Relaxed structures: I4/mmm In(110) on Fm-3m TiN(100)

4 cells of In(110) on 5 of TiN(100), with [1-1-1] along [01-3]; the film is strained by +1.2% and +0.2% in the plane and −1.2% along its normal. The learned potential PET-MAD placed the film on the substrate, for up to three pairs of terminations. DFT then relaxed up to 6 Å on each side of the interface, with the rest of the substrate held and the rest of the film rigid, and the same atoms of each slab alone.

The interface (In20N30Ti30), relaxed in r2SCAN+rVV10:
80
Lattice="2.9929 5.9858 0 -5.9858 2.9929 0 0 0 35.84" pbc="T T F"
N -5.984 2.993 6.604
N -2.991 2.993 6.604
N 0.001 2.993 6.604
N -2.991 5.985 6.604
N 0.001 5.985 6.604
Ti -1.496 1.494 6.786
Ti -4.489 4.487 6.786
Ti -1.496 4.487 6.786
Ti 1.497 4.487 6.786
Ti -1.496 7.48 6.786
N -1.497 1.495 8.767
Ti -2.995 2.991 8.787
Ti -0.002 2.991 8.787
N -4.49 4.488 8.767
N -1.497 4.488 8.767
N 1.496 4.488 8.767
Ti -2.995 5.984 8.787
Ti -0.002 5.984 8.787
Ti 2.991 5.984 8.787
N -1.497 7.481 8.767
Ti -1.499 1.496 10.867
N -2.993 2.992 10.897
N 0 2.992 10.897
Ti -4.492 4.489 10.867
Ti -1.499 4.489 10.867
Ti 1.494 4.489 10.867
N -2.993 5.984 10.897
N 0 5.985 10.897
N 2.992 5.984 10.897
Ti -1.499 7.482 10.867
N -1.499 1.495 12.972
Ti -2.994 2.993 13.012
Ti -0.003 2.993 13.005
N -4.492 4.488 12.972
N -1.498 4.489 12.972
N 1.495 4.488 12.972
Ti -2.995 5.984 13.012
Ti -0.001 5.984 13.012
Ti 2.99 5.985 13.012
N -1.498 7.482 12.976
Ti -1.497 1.499 15.092
N -2.996 2.994 15.13
N -0.002 2.991 15.122
Ti -4.494 4.492 15.093
Ti -1.495 4.485 15.093
Ti 1.491 4.485 15.093
N -2.994 5.984 15.13
N -0.001 5.986 15.129
N 2.989 5.984 15.13
Ti -1.498 7.482 15.105
Ti -0.014 0.008 17.15
N -1.503 1.507 17.194
Ti -2.986 3.003 17.152
Ti -0.003 2.992 17.166
N -4.505 4.485 17.194
N -1.486 4.493 17.195
N 1.498 4.474 17.194
Ti -3.003 5.974 17.152
Ti 0.008 5.976 17.153
N -1.497 7.482 17.219
In -1.539 7.459 19.844
In -3.016 4.46 20.041
In 1.443 5.955 20.04
In -0.035 2.959 20.188
In -2.246 2.162 22.325
In -5.167 3.727 22.333
In -0.814 5.231 22.321
In -3.737 6.79 22.329
In 0.305 3.096 24.749
In -2.688 4.593 24.749
In 1.801 6.089 24.749
In -1.192 7.586 24.749
In -1.939 2.343 27.056
In -4.932 3.839 27.056
In -0.442 5.336 27.056
In -3.435 6.832 27.056
In 0.306 3.095 29.364
In -2.687 4.591 29.364
In 1.802 6.088 29.364
In -1.19 7.584 29.364

The strained slab of I4/mmm In(110) alone (In20), relaxed in r2SCAN+rVV10:
20
Lattice="2.9929 5.9858 0 -5.9858 2.9929 0 0 0 22.4" pbc="T T F"
In -0.019 2.966 6.467
In -3.011 4.464 6.465
In 1.475 5.96 6.465
In -1.516 7.458 6.466
In -2.252 2.225 8.818
In -5.244 3.723 8.818
In -0.758 5.219 8.818
In -3.75 6.718 8.818
In 0.05 3.004 11.207
In -2.943 4.501 11.207
In 1.546 5.997 11.207
In -1.446 7.494 11.207
In -2.194 2.251 13.514
In -5.187 3.747 13.514
In -0.697 5.244 13.514
In -3.69 6.74 13.514
In 0.051 3.003 15.822
In -2.942 4.499 15.822
In 1.548 5.996 15.822
In -1.445 7.492 15.822
